Relaxed structures from a DFT study of these cases:
- pentakis(dimethylamido)tantalum adsorbed on bare Ru(0001)
- the reaction Ta(NMe2)5 → Ta(NMe2)4* + NMe2* (Ta(NMe2)5 = pentakis(dimethylamido)tantalum) on bare Ru(0001)
- the reaction Ta(NMe2)5 → C10H29N5Ta* + H* (by C-H scission; Ta(NMe2)5 = pentakis(dimethylamido)tantalum) on bare Ru(0001)

They can include metastable forms and reference structures, such as a clean host or a free molecule. Learned potentials proposed many of the starting structures, and made any amorphous part.

A slab (C10H30N5Ru64Ta), relaxed in r2SCAN+rVV10 with the first 32 atoms held:
110
Lattice="10.788 0 0 -5.394 9.3427 0 0 0 27.5" pbc="T T F"
Ru 0 1.557 6
Ru 2.697 1.557 6
Ru 5.394 1.557 6
Ru 8.091 1.557 6
Ru -1.348 3.893 6
Ru 1.348 3.893 6
Ru 4.045 3.893 6
Ru 6.743 3.893 6
Ru -2.697 6.228 6
Ru 0 6.228 6
Ru 2.697 6.228 6
Ru 5.394 6.228 6
Ru -4.045 8.564 6
Ru -1.348 8.564 6
Ru 1.348 8.564 6
Ru 4.045 8.564 6
Ru 1.348 0.779 8.126
Ru 4.045 0.779 8.126
Ru 6.743 0.779 8.126
Ru 9.44 0.779 8.126
Ru 0 3.114 8.126
Ru 2.697 3.114 8.126
Ru 5.394 3.114 8.126
Ru 8.091 3.114 8.126
Ru -1.348 5.45 8.126
Ru 1.348 5.45 8.126
Ru 4.045 5.45 8.126
Ru 6.743 5.45 8.126
Ru -2.697 7.786 8.126
Ru 0 7.786 8.126
Ru 2.697 7.786 8.126
Ru 5.394 7.786 8.126
Ru 2.692 1.557 10.246
Ru 8.09 1.559 10.25
Ru -0.007 6.227 10.245
Ru 5.393 6.23 10.249
Ru 0 1.555 10.255
Ru 5.391 1.556 10.251
Ru -1.354 3.899 10.263
Ru 1.349 3.899 10.258
Ru 4.04 3.894 10.256
Ru 6.739 3.896 10.256
Ru -2.696 6.225 10.254
Ru 2.694 6.229 10.251
Ru -4.049 8.571 10.26
Ru -1.347 8.568 10.258
Ru 1.345 8.568 10.252
Ru 4.045 8.567 10.26
Ru 1.345 0.778 12.298
Ru 4.047 0.8 12.302
Ru 6.738 0.778 12.303
Ru 9.432 0.761 12.3
Ru 0.001 3.124 12.333
Ru 2.714 3.114 12.303
Ru 5.373 3.11 12.297
Ru 8.072 3.115 12.307
Ru 6.729 5.444 12.297
Ru -1.351 5.453 12.297
Ru 1.348 5.462 12.299
Ru 4.043 5.454 12.307
Ru -2.7 7.784 12.331
Ru 0.007 7.788 12.299
Ru 2.706 7.793 12.297
Ru 5.371 7.792 12.304
H 0.473 3.205 14.284
H -2.975 7.692 14.321
H 7.484 3.057 14.77
H 7.067 4.77 14.933
H 0.895 7.884 14.935
H -1.167 2.917 15.008
H 1.255 6.155 14.995
H -1.343 7.963 15.048
C -0.116 3.026 15.254
C -2.394 7.855 15.296
C 7.169 3.842 15.497
H 0.287 2.062 15.599
H 2.185 4.2 15.597
H 6.098 6.678 15.598
C 1.157 7.048 15.614
H -2.795 8.813 15.659
H 6.173 3.527 15.846
H 2.146 7.296 16.032
N 0.14 4.097 16.159
N -2.651 6.767 16.18
C 1.557 4.109 16.498
C 6.718 6.741 16.507
N 8.115 3.983 16.57
N 0.16 6.866 16.639
H 8.465 1.891 16.662
H -0.208 8.951 16.783
Ta -1.258 5.425 16.872
H 1.835 3.168 16.99
H -4.356 7.666 17.027
H 6.475 5.891 17.143
H 1.796 4.937 17.163
C 8.206 2.735 17.316
C 0.036 8.089 17.421
H 7.239 2.496 17.782
H 0.985 8.319 17.926
H 8.962 2.802 18.1
H -0.745 7.995 18.178
N -1.277 5.389 18.849
H 7.444 5.056 19.017
H 0.786 5.718 19.067
C -2.474 5.222 19.651
C -0.096 5.537 19.68
H -2.374 4.361 20.326
H 0.077 4.634 20.281
H -2.66 6.109 20.271
H -0.21 6.381 20.374

A slab (C10H30N5Ru64Ta), relaxed in r2SCAN+rVV10 with the first 32 atoms held:
110
Lattice="10.788 0 0 -5.394 9.3427 0 0 0 27.5" pbc="T T F"
Ru 0 1.557 6
Ru 2.697 1.557 6
Ru 5.394 1.557 6
Ru 8.091 1.557 6
Ru -1.348 3.893 6
Ru 1.348 3.893 6
Ru 4.045 3.893 6
Ru 6.743 3.893 6
Ru -2.697 6.228 6
Ru 0 6.228 6
Ru 2.697 6.228 6
Ru 5.394 6.228 6
Ru -4.045 8.564 6
Ru -1.348 8.564 6
Ru 1.348 8.564 6
Ru 4.045 8.564 6
Ru 1.348 0.779 8.126
Ru 4.045 0.779 8.126
Ru 6.743 0.779 8.126
Ru 9.44 0.779 8.126
Ru 0 3.114 8.126
Ru 2.697 3.114 8.126
Ru 5.394 3.114 8.126
Ru 8.091 3.114 8.126
Ru -1.348 5.45 8.126
Ru 1.348 5.45 8.126
Ru 4.045 5.45 8.126
Ru 6.743 5.45 8.126
Ru -2.697 7.786 8.126
Ru 0 7.786 8.126
Ru 2.697 7.786 8.126
Ru 5.394 7.786 8.126
Ru 0.012 1.562 10.237
Ru 8.081 1.557 10.24
Ru 4.034 3.893 10.233
Ru 2.691 6.225 10.243
Ru 5.391 6.228 10.244
Ru -4.043 8.574 10.228
Ru 1.341 8.571 10.247
Ru 4.044 8.567 10.248
Ru 5.375 1.547 10.272
Ru 2.69 1.563 10.271
Ru -1.335 3.891 10.26
Ru 1.35 3.879 10.273
Ru 6.754 3.895 10.255
Ru -2.703 6.216 10.252
Ru 0.002 6.229 10.252
Ru -1.344 8.579 10.252
Ru 6.749 0.75 12.287
Ru 1.323 0.782 12.311
Ru 9.412 0.773 12.277
Ru 5.415 3.114 12.282
Ru 8.081 3.131 12.277
Ru -1.367 5.44 12.284
Ru 1.34 5.488 12.286
Ru 4.04 5.505 12.262
Ru 6.762 5.45 12.278
Ru -2.706 7.777 12.288
Ru 0.04 7.781 12.283
Ru 2.673 7.784 12.284
Ru 5.387 7.788 12.291
Ru -0.007 3.079 12.419
Ru 4.032 0.726 12.451
Ru 2.724 3.166 12.475
H 5.213 2.522 14.147
H 5.148 4.38 14.157
H -2.932 8.044 14.2
H 5.095 8.68 14.189
H 9.541 1.028 14.422
H -1.126 7.675 14.417
H 8.557 2.51 14.603
N -0.132 2.848 14.591
N 3.305 3.406 14.561
C 4.756 3.437 14.608
H 3.256 5.53 14.579
N 3.736 0.38 14.665
C -1.98 8.298 14.739
Ta 1.882 1.713 14.812
H 0.197 4.943 14.789
C 9.498 2.016 14.909
H -1.463 4.44 14.994
H 5.95 7.404 15.122
C -0.423 4.153 15.212
C 2.91 4.676 15.192
C 5.479 8.399 15.187
H 0.332 9.194 15.175
H 1.839 4.755 15.3
C 4.906 0.474 15.561
H 5.167 3.457 15.627
N 0.987 0.064 15.701
H 5.282 1.48 15.679
H -2.215 7.979 15.762
H 4.587 8.288 15.826
H 9.415 1.801 15.985
H 3.369 4.774 16.181
H -0.294 4.127 16.299
H 4.635 0.104 16.56
N 1.941 2.38 16.789
H 4.02 2.727 16.907
H -3.793 7.869 17.018
C -4.06 8.934 17.043
H -0.075 2.016 17.293
H 2.168 0.143 17.468
C 3.138 2.695 17.537
C 0.843 2.397 17.734
H -4.92 9.013 17.721
H 0.657 3.42 18.097
H 3.055 3.654 18.073
H 3.323 1.928 18.309
H 1.065 1.793 18.626

A slab (C10H30N5Ru64Ta), relaxed in r2SCAN+rVV10 with the first 32 atoms held:
110
Lattice="10.788 0 0 -5.394 9.3427 0 0 0 27.5" pbc="T T F"
Ru 0 1.557 6
Ru 2.697 1.557 6
Ru 5.394 1.557 6
Ru 8.091 1.557 6
Ru -1.348 3.893 6
Ru 1.348 3.893 6
Ru 4.045 3.893 6
Ru 6.743 3.893 6
Ru -2.697 6.228 6
Ru 0 6.228 6
Ru 2.697 6.228 6
Ru 5.394 6.228 6
Ru -4.045 8.564 6
Ru -1.348 8.564 6
Ru 1.348 8.564 6
Ru 4.045 8.564 6
Ru 1.348 0.779 8.126
Ru 4.045 0.779 8.126
Ru 6.743 0.779 8.126
Ru 9.44 0.779 8.126
Ru 0 3.114 8.126
Ru 2.697 3.114 8.126
Ru 5.394 3.114 8.126
Ru 8.091 3.114 8.126
Ru -1.348 5.45 8.126
Ru 1.348 5.45 8.126
Ru 4.045 5.45 8.126
Ru 6.743 5.45 8.126
Ru -2.697 7.786 8.126
Ru 0 7.786 8.126
Ru 2.697 7.786 8.126
Ru 5.394 7.786 8.126
Ru 0.005 1.546 10.237
Ru 5.378 1.551 10.227
Ru 4.046 3.883 10.248
Ru 2.693 6.217 10.229
Ru 5.383 6.222 10.234
Ru 1.339 8.565 10.23
Ru 4.046 8.566 10.239
Ru 2.693 1.535 10.29
Ru 8.093 1.558 10.251
Ru -1.352 3.904 10.262
Ru 1.348 3.886 10.26
Ru 6.744 3.896 10.261
Ru -2.692 6.246 10.258
Ru -0.002 6.227 10.252
Ru -4.022 8.585 10.268
Ru -1.368 8.592 10.284
Ru 6.769 0.782 12.254
Ru 9.394 0.765 12.264
Ru -0.016 3.131 12.305
Ru 2.711 3.126 12.31
Ru 5.409 3.117 12.286
Ru 8.084 3.116 12.274
Ru -1.334 5.445 12.295
Ru 6.731 5.428 12.284
Ru 1.354 5.463 12.285
Ru 4.016 5.456 12.265
Ru 0.026 7.761 12.279
Ru 2.696 7.757 12.264
Ru 5.344 7.773 12.254
Ru -2.702 7.774 12.422
Ru 1.245 0.76 12.536
Ru 4.12 0.784 12.605
H 3.308 3.651 14.209
H 5.715 7.12 14.237
H 0.733 3.069 14.317
H 6.807 5.67 14.292
H -0.935 2.399 14.514
H 5.107 2.94 14.542
H 0.237 8.148 14.491
H 6.886 0.03 14.622
N -2.983 7.542 14.567
H 9.385 0.25 14.741
N 4.904 0.813 14.652
N 0.609 0.959 14.666
H -1.772 5.8 14.69
C 6.626 6.714 14.701
Ta 2.741 0.537 14.891
H 6.604 2.066 14.874
C 0.112 2.326 14.851
C 0.482 9.103 14.973
C 5.528 2.078 15.076
H 2.025 4.315 15.248
C -1.947 6.744 15.244
C 10.344 0.136 15.277
C 2.932 3.689 15.251
H -1.007 7.266 15.327
H 5.187 8.426 15.29
N 2.729 2.387 15.821
H 3.708 4.266 15.789
H 6.366 6.497 15.751
H 0.127 2.632 15.905
H 5.368 2.274 16.144
H 0.545 8.921 16.055
H 10.187 0.468 16.314
H -2.273 6.469 16.254
N -2.393 9.156 16.803
H -4.226 8.119 16.881
C 2.323 2.605 17.201
H 4.765 0.851 17.3
H 1.571 3.405 17.265
C -3.4 8.41 17.523
H 1.902 1.71 17.65
C 4.065 0.137 17.725
H 3.174 2.937 17.817
H -2.99 7.503 17.995
H -0.769 8.576 18.018
H -3.826 9.015 18.342
H 3.672 0.573 18.656

A slab (C10H30N5Ru64Ta), relaxed in r2SCAN+rVV10 with the first 32 atoms held:
110
Lattice="10.788 0 0 -5.394 9.3427 0 0 0 27.5" pbc="T T F"
Ru 0 1.557 6
Ru 2.697 1.557 6
Ru 5.394 1.557 6
Ru 8.091 1.557 6
Ru -1.348 3.893 6
Ru 1.348 3.893 6
Ru 4.045 3.893 6
Ru 6.743 3.893 6
Ru -2.697 6.228 6
Ru 0 6.228 6
Ru 2.697 6.228 6
Ru 5.394 6.228 6
Ru -4.045 8.564 6
Ru -1.348 8.564 6
Ru 1.348 8.564 6
Ru 4.045 8.564 6
Ru 1.348 0.779 8.126
Ru 4.045 0.779 8.126
Ru 6.743 0.779 8.126
Ru 9.44 0.779 8.126
Ru 0 3.114 8.126
Ru 2.697 3.114 8.126
Ru 5.394 3.114 8.126
Ru 8.091 3.114 8.126
Ru -1.348 5.45 8.126
Ru 1.348 5.45 8.126
Ru 4.045 5.45 8.126
Ru 6.743 5.45 8.126
Ru -2.697 7.786 8.126
Ru 0 7.786 8.126
Ru 2.697 7.786 8.126
Ru 5.394 7.786 8.126
Ru -0.007 1.548 10.227
Ru 8.09 1.54 10.244
Ru 2.711 1.563 10.248
Ru 1.347 3.891 10.244
Ru 6.737 3.902 10.243
Ru -2.697 6.23 10.236
Ru -0.005 6.223 10.243
Ru 2.705 6.24 10.246
Ru 5.401 1.546 10.258
Ru -1.345 3.899 10.251
Ru 4.044 3.895 10.259
Ru 5.385 6.245 10.262
Ru -4.059 8.553 10.255
Ru -1.361 8.571 10.251
Ru 1.363 8.581 10.275
Ru 4.031 8.569 10.264
Ru 1.367 0.781 12.272
Ru 4.031 0.811 12.289
Ru 9.464 0.772 12.31
Ru 0 3.108 12.29
Ru 2.714 3.114 12.285
Ru 5.351 3.137 12.278
Ru 8.091 3.133 12.29
Ru -1.361 5.446 12.281
Ru 1.348 5.393 12.264
Ru 4.055 5.42 12.288
Ru 6.75 5.463 12.284
Ru -2.707 7.763 12.281
Ru -0.032 7.768 12.281
Ru 6.771 0.828 12.446
Ru 5.398 7.806 12.432
Ru 2.635 7.744 12.471
H 0.15 6.713 14.08
H 0.349 2.197 14.226
H 8.438 2.811 14.152
H 0.216 8.56 14.202
H 6.64 3.251 14.395
H 1.295 0.465 14.465
H 1.91 5.413 14.554
N 2.054 7.533 14.55
C 0.603 7.604 14.604
N 5.539 8.011 14.605
H -3.143 8.303 14.599
N 7.112 1.192 14.676
C 7.48 2.606 14.708
H 5.108 5.938 14.846
Ta 3.555 9.154 14.818
H 6.804 6.348 14.925
C -4.071 8.811 14.93
C 2.368 6.228 15.15
H 5.157 1.798 15.236
C -0.026 2.455 15.23
H -0.496 3.452 15.184
H 3.432 6.045 15.192
C 5.798 6.694 15.213
C 5.97 1.164 15.615
H 0.187 7.498 15.614
N 9.856 1.443 15.732
H 7.752 2.944 15.716
H 5.569 0.176 15.786
H 0.865 2.554 15.871
H -3.969 8.989 16.012
H 1.954 6.154 16.161
H 5.75 6.735 16.307
H 6.288 1.561 16.589
N 3.455 8.466 16.785
H 1.369 8.165 16.909
C 9.504 1.901 17.076
H -1.552 2.967 17.063
H 5.476 8.794 17.295
H 8.668 1.346 17.493
C 2.254 8.171 17.535
C 4.553 8.42 17.73
H -0.427 1.817 17.757
H 2.318 7.206 18.063
H 4.723 7.391 18.081
H 2.09 8.936 18.315
H 4.339 9.018 18.629

A slab (C10H30N5Ru64Ta), relaxed in r2SCAN+rVV10 with the first 32 atoms held:
110
Lattice="10.788 0 0 -5.394 9.3427 0 0 0 27.5" pbc="T T F"
Ru 0 1.557 6
Ru 2.697 1.557 6
Ru 5.394 1.557 6
Ru 8.091 1.557 6
Ru -1.348 3.893 6
Ru 1.348 3.893 6
Ru 4.045 3.893 6
Ru 6.743 3.893 6
Ru -2.697 6.228 6
Ru 0 6.228 6
Ru 2.697 6.228 6
Ru 5.394 6.228 6
Ru -4.045 8.564 6
Ru -1.348 8.564 6
Ru 1.348 8.564 6
Ru 4.045 8.564 6
Ru 1.348 0.779 8.126
Ru 4.045 0.779 8.126
Ru 6.743 0.779 8.126
Ru 9.44 0.779 8.126
Ru 0 3.114 8.126
Ru 2.697 3.114 8.126
Ru 5.394 3.114 8.126
Ru 8.091 3.114 8.126
Ru -1.348 5.45 8.126
Ru 1.348 5.45 8.126
Ru 4.045 5.45 8.126
Ru 6.743 5.45 8.126
Ru -2.697 7.786 8.126
Ru 0 7.786 8.126
Ru 2.697 7.786 8.126
Ru 5.394 7.786 8.126
Ru 0.012 1.562 10.236
Ru 8.081 1.557 10.241
Ru 4.034 3.893 10.233
Ru 2.692 6.225 10.243
Ru 5.391 6.228 10.244
Ru -4.043 8.574 10.228
Ru 1.341 8.571 10.247
Ru 4.045 8.567 10.248
Ru 5.375 1.548 10.272
Ru 2.69 1.564 10.271
Ru -1.335 3.891 10.26
Ru 1.351 3.879 10.274
Ru 6.754 3.895 10.255
Ru -2.703 6.216 10.252
Ru 0.001 6.229 10.252
Ru -1.344 8.579 10.252
Ru 1.325 0.782 12.311
Ru 6.749 0.75 12.288
Ru 9.412 0.773 12.277
Ru 5.415 3.114 12.281
Ru 8.082 3.132 12.277
Ru -1.367 5.441 12.284
Ru 6.763 5.45 12.278
Ru 1.341 5.488 12.286
Ru 4.04 5.504 12.262
Ru -2.705 7.777 12.288
Ru 0.041 7.781 12.284
Ru 2.673 7.784 12.284
Ru 5.387 7.789 12.291
Ru -0.005 3.079 12.416
Ru 4.032 0.726 12.451
Ru 2.722 3.169 12.481
H 5.217 2.531 14.137
H 5.145 4.391 14.163
H -2.93 8.042 14.201
H 5.087 8.688 14.184
H 9.537 1.042 14.428
H -1.125 7.671 14.419
H 8.563 2.53 14.606
N -0.124 2.855 14.588
N 3.307 3.408 14.57
C 4.759 3.443 14.606
H 3.199 5.531 14.582
N 3.739 0.377 14.663
C -1.978 8.296 14.74
Ta 1.888 1.711 14.811
H 0.233 4.943 14.787
C 9.502 2.031 14.912
H -1.438 4.465 14.973
H 5.946 7.406 15.105
C -0.404 4.164 15.203
C 2.918 4.672 15.219
C 5.475 8.401 15.178
H 0.332 9.186 15.176
H 1.856 4.719 15.406
C 4.911 0.474 15.556
H 5.174 3.452 15.624
N 0.986 0.062 15.696
H 5.292 1.479 15.661
H -2.212 7.98 15.764
H 4.586 8.285 15.819
H 9.42 1.822 15.989
H 3.441 4.786 16.174
H -0.289 4.137 16.293
H 4.64 0.116 16.559
N 1.949 2.371 16.791
H 4.029 2.71 16.909
H -3.803 7.861 17.01
C -4.065 8.927 17.037
H -0.068 2.016 17.294
H 2.166 0.131 17.463
C 3.146 2.689 17.538
C 0.851 2.393 17.735
H -4.924 9.009 17.715
H 0.67 3.417 18.097
H 3.065 3.653 18.063
H 3.326 1.928 18.318
H 1.07 1.788 18.628

A slab (C10H30N5Ru64Ta), relaxed in r2SCAN+rVV10 with the first 32 atoms held:
110
Lattice="10.788 0 0 -5.394 9.3427 0 0 0 27.5" pbc="T T F"
Ru 0 1.557 6
Ru 2.697 1.557 6
Ru 5.394 1.557 6
Ru 8.091 1.557 6
Ru -1.348 3.893 6
Ru 1.348 3.893 6
Ru 4.045 3.893 6
Ru 6.743 3.893 6
Ru -2.697 6.228 6
Ru 0 6.228 6
Ru 2.697 6.228 6
Ru 5.394 6.228 6
Ru -4.045 8.564 6
Ru -1.348 8.564 6
Ru 1.348 8.564 6
Ru 4.045 8.564 6
Ru 1.348 0.779 8.126
Ru 4.045 0.779 8.126
Ru 6.743 0.779 8.126
Ru 9.44 0.779 8.126
Ru 0 3.114 8.126
Ru 2.697 3.114 8.126
Ru 5.394 3.114 8.126
Ru 8.091 3.114 8.126
Ru -1.348 5.45 8.126
Ru 1.348 5.45 8.126
Ru 4.045 5.45 8.126
Ru 6.743 5.45 8.126
Ru -2.697 7.786 8.126
Ru 0 7.786 8.126
Ru 2.697 7.786 8.126
Ru 5.394 7.786 8.126
Ru -0.002 1.559 10.248
Ru -1.349 3.897 10.247
Ru 4.047 3.897 10.248
Ru -4.043 8.568 10.244
Ru 2.693 1.559 10.259
Ru 5.394 1.559 10.258
Ru 8.086 1.556 10.262
Ru 1.341 3.892 10.252
Ru 6.738 3.893 10.262
Ru -2.698 6.231 10.254
Ru -0.003 6.231 10.263
Ru 2.696 6.232 10.251
Ru 5.391 6.229 10.264
Ru -1.351 8.564 10.258
Ru 1.347 8.567 10.251
Ru 4.038 8.563 10.253
Ru 1.338 0.807 12.289
Ru 4.046 0.784 12.323
Ru 6.741 0.768 12.307
Ru 9.426 0.783 12.292
Ru 0.001 3.089 12.291
Ru 2.693 3.109 12.292
Ru 5.385 3.128 12.307
Ru 8.089 3.121 12.323
Ru 6.739 5.448 12.304
Ru -1.364 5.47 12.301
Ru 1.339 5.451 12.322
Ru 4.059 5.451 12.297
Ru -2.692 7.766 12.3
Ru -0.002 7.791 12.305
Ru 2.675 7.79 12.3
Ru 5.395 7.785 12.321
H 1.307 5.1 14.443
H 5.477 8.153 14.419
H 3.869 1.017 14.548
H 8.322 2.889 14.585
H 9.68 0.129 14.704
H 2.505 3.785 14.701
H -1.16 4.017 15.029
H -2.832 9.228 14.992
C 1.901 4.531 15.226
C 4.892 8.718 15.215
C 3.301 0.568 15.408
C -1.895 3.33 15.445
H 2.574 5.287 15.662
H 4.223 7.96 15.652
H 4.296 2.945 15.841
H 7.906 0.949 15.871
H 8.146 3.895 16.023
H -1.34 9.34 15.973
N 2.692 1.6 16.202
N -1.276 2.292 16.227
N 1.04 3.93 16.186
H -3.782 7.585 16.235
N -5.019 9.307 16.168
H -0.2 5.648 16.283
Ta 0.709 1.946 16.604
C 8.475 1.387 16.705
C 3.735 2.502 16.678
C 0.347 4.96 16.946
C -4.321 8.268 16.91
H 8.901 0.578 17.3
H 4.461 1.948 17.291
H 7.753 1.935 17.328
H 3.314 3.306 17.282
H 1.065 5.562 17.52
H 5.754 7.662 17.486
H -0.37 4.523 17.641
H -3.596 8.697 17.602
N 0.717 1.935 18.582
H 2.692 1.236 18.786
H -1.255 2.633 18.812
C 1.848 1.539 19.403
C -0.406 2.325 19.418
H 2.171 2.367 20.049
H 1.577 0.698 20.056
H -0.722 1.492 20.06
H -0.128 3.16 20.075

A slab (C10H30N5Ru64Ta), relaxed in r2SCAN+rVV10 with the first 32 atoms held:
110
Lattice="10.788 0 0 -5.394 9.3427 0 0 0 27.5" pbc="T T F"
Ru 0 1.557 6
Ru 2.697 1.557 6
Ru 5.394 1.557 6
Ru 8.091 1.557 6
Ru -1.348 3.893 6
Ru 1.348 3.893 6
Ru 4.045 3.893 6
Ru 6.743 3.893 6
Ru -2.697 6.228 6
Ru 0 6.228 6
Ru 2.697 6.228 6
Ru 5.394 6.228 6
Ru -4.045 8.564 6
Ru -1.348 8.564 6
Ru 1.348 8.564 6
Ru 4.045 8.564 6
Ru 1.348 0.779 8.126
Ru 4.045 0.779 8.126
Ru 6.743 0.779 8.126
Ru 9.44 0.779 8.126
Ru 0 3.114 8.126
Ru 2.697 3.114 8.126
Ru 5.394 3.114 8.126
Ru 8.091 3.114 8.126
Ru -1.348 5.45 8.126
Ru 1.348 5.45 8.126
Ru 4.045 5.45 8.126
Ru 6.743 5.45 8.126
Ru -2.697 7.786 8.126
Ru 0 7.786 8.126
Ru 2.697 7.786 8.126
Ru 5.394 7.786 8.126
Ru 0.023 1.563 10.243
Ru 5.373 1.567 10.247
Ru 8.087 1.566 10.25
Ru -1.356 3.888 10.231
Ru 6.728 3.889 10.242
Ru -2.708 6.229 10.245
Ru 2.692 6.231 10.244
Ru -4.033 8.583 10.243
Ru -1.356 8.575 10.245
Ru 1.349 8.563 10.239
Ru 4.043 8.554 10.239
Ru 2.695 1.546 10.277
Ru 1.347 3.87 10.274
Ru 4.038 3.874 10.266
Ru 0.012 6.226 10.26
Ru 5.398 6.236 10.257
Ru 9.448 0.739 12.256
Ru 6.763 0.774 12.277
Ru 5.407 3.137 12.293
Ru 8.112 3.137 12.331
Ru -1.36 5.493 12.268
Ru 1.359 5.47 12.285
Ru 4.059 5.484 12.282
Ru 6.724 5.456 12.276
Ru -2.722 7.799 12.287
Ru 0.023 7.762 12.265
Ru 2.7 7.769 12.287
Ru 5.407 7.782 12.295
Ru 1.369 0.803 12.352
Ru -0.101 3.112 12.377
Ru 2.702 3.157 12.445
Ru 4.115 0.709 12.56
N -1.522 3.24 14.103
H 6.792 0.344 14.237
H 10.759 0.032 14.332
H -1.311 5.386 14.31
H 9.033 1.182 14.545
N 4.697 0.372 14.619
N 2.695 3.483 14.578
H 1.403 5.165 14.637
H 3.902 5.225 14.65
H 0.069 7.732 14.599
H 6.11 1.959 14.732
Ta 2.868 1.375 14.814
H 4.798 3.707 14.816
H 5.874 7.747 14.832
C 6.034 0.883 14.884
H 0.629 3.579 14.858
C -1.651 4.481 14.866
H -1.68 7.856 14.919
C 9.154 2.144 15.059
C 1.514 4.159 15.098
C 3.863 4.205 15.086
C -0.717 8.326 15.111
H 8.097 4.656 15.169
C -5.036 8.796 15.175
N 1.603 0.012 15.645
H -0.743 2.078 15.702
H 8.277 2.283 15.708
H -1.021 4.464 15.769
H 6.374 0.617 15.894
H 4.986 8.792 15.968
H 1.596 4.31 16.182
H 3.809 4.299 16.179
H -0.494 8.305 16.187
H -3.337 7.529 16.6
N 3.368 1.846 16.767
H 5.463 2.096 16.848
C -3.427 8.599 16.843
H 1.305 2.096 17.167
H -2.486 8.939 17.266
C 4.606 1.968 17.501
H -4.209 8.686 17.61
C 2.274 2.189 17.661
H 2.372 3.216 18.045
H 4.796 1.095 18.151
H 4.582 2.846 18.164
H 2.258 1.525 18.54

A slab (C10H30N5Ru64Ta), relaxed in r2SCAN+rVV10 with the first 32 atoms held:
110
Lattice="10.788 0 0 -5.394 9.3427 0 0 0 27.5" pbc="T T F"
Ru 0 1.557 6
Ru 2.697 1.557 6
Ru 5.394 1.557 6
Ru 8.091 1.557 6
Ru -1.348 3.893 6
Ru 1.348 3.893 6
Ru 4.045 3.893 6
Ru 6.743 3.893 6
Ru -2.697 6.228 6
Ru 0 6.228 6
Ru 2.697 6.228 6
Ru 5.394 6.228 6
Ru -4.045 8.564 6
Ru -1.348 8.564 6
Ru 1.348 8.564 6
Ru 4.045 8.564 6
Ru 1.348 0.779 8.126
Ru 4.045 0.779 8.126
Ru 6.743 0.779 8.126
Ru 9.44 0.779 8.126
Ru 0 3.114 8.126
Ru 2.697 3.114 8.126
Ru 5.394 3.114 8.126
Ru 8.091 3.114 8.126
Ru -1.348 5.45 8.126
Ru 1.348 5.45 8.126
Ru 4.045 5.45 8.126
Ru 6.743 5.45 8.126
Ru -2.697 7.786 8.126
Ru 0 7.786 8.126
Ru 2.697 7.786 8.126
Ru 5.394 7.786 8.126
Ru 0.012 1.561 10.236
Ru 8.079 1.555 10.244
Ru 4.04 3.894 10.211
Ru 6.752 3.892 10.249
Ru 2.698 6.233 10.237
Ru 5.388 6.229 10.244
Ru -4.033 8.571 10.223
Ru 1.343 8.57 10.243
Ru 5.388 1.544 10.269
Ru 2.685 1.558 10.266
Ru -1.34 3.89 10.26
Ru 1.338 3.885 10.258
Ru -2.687 6.217 10.253
Ru -0.003 6.231 10.263
Ru -1.352 8.579 10.262
Ru 4.04 8.558 10.253
Ru 1.343 0.764 12.312
Ru 6.758 0.755 12.293
Ru 9.428 0.774 12.287
Ru 5.406 3.136 12.292
Ru 8.068 3.128 12.274
Ru -1.36 5.448 12.294
Ru 4.112 5.421 12.348
Ru 1.329 5.472 12.286
Ru 6.795 5.458 12.276
Ru -2.702 7.77 12.28
Ru 0.014 7.79 12.295
Ru 2.673 7.785 12.307
Ru 5.412 7.795 12.293
Ru 4.056 0.765 12.445
Ru -0.019 3.065 12.414
Ru 2.66 3.161 12.386
H 3.993 6.959 13.354
H 5.205 3.283 14.109
C 4.441 4.152 14.08
H 9.816 0.768 14.301
H 5.453 8.545 14.304
N 3.123 3.666 14.432
H 1.921 5.47 14.361
H -2.263 8.018 14.52
H -0.464 8.034 14.533
N -0.104 2.711 14.572
N 4.028 0.613 14.66
H 8.646 2.097 14.655
Ta 2.083 1.694 14.783
C 9.657 1.714 14.863
H -0.053 4.814 14.935
H 4.867 4.81 14.851
C -1.38 8.518 14.94
H 6.127 0.648 14.974
H -1.645 4.092 15.014
C 2.419 4.786 15.082
H 6.419 7.338 15.185
C -0.586 3.926 15.26
C 5.888 8.299 15.281
C 5.209 1.093 15.393
H 5.315 2.169 15.364
H 3.133 5.419 15.617
N 1.365 0.015 15.738
H 1.678 4.414 15.776
H 9.676 1.386 15.914
H 5.044 8.142 15.974
H -1.368 8.324 16.02
H 5.133 0.792 16.447
H -0.506 3.829 16.35
H 4.083 3.286 16.63
N 2.16 2.413 16.728
H -3.217 7.889 17.014
C -3.583 8.922 17.063
C 3.287 3.087 17.342
H 0.251 1.776 17.352
H 2.605 0.211 17.452
C 1.114 2.323 17.726
H 2.989 4.043 17.8
H -4.417 8.918 17.777
H 0.782 3.328 18.029
H 3.709 2.472 18.153
H 1.465 1.827 18.643
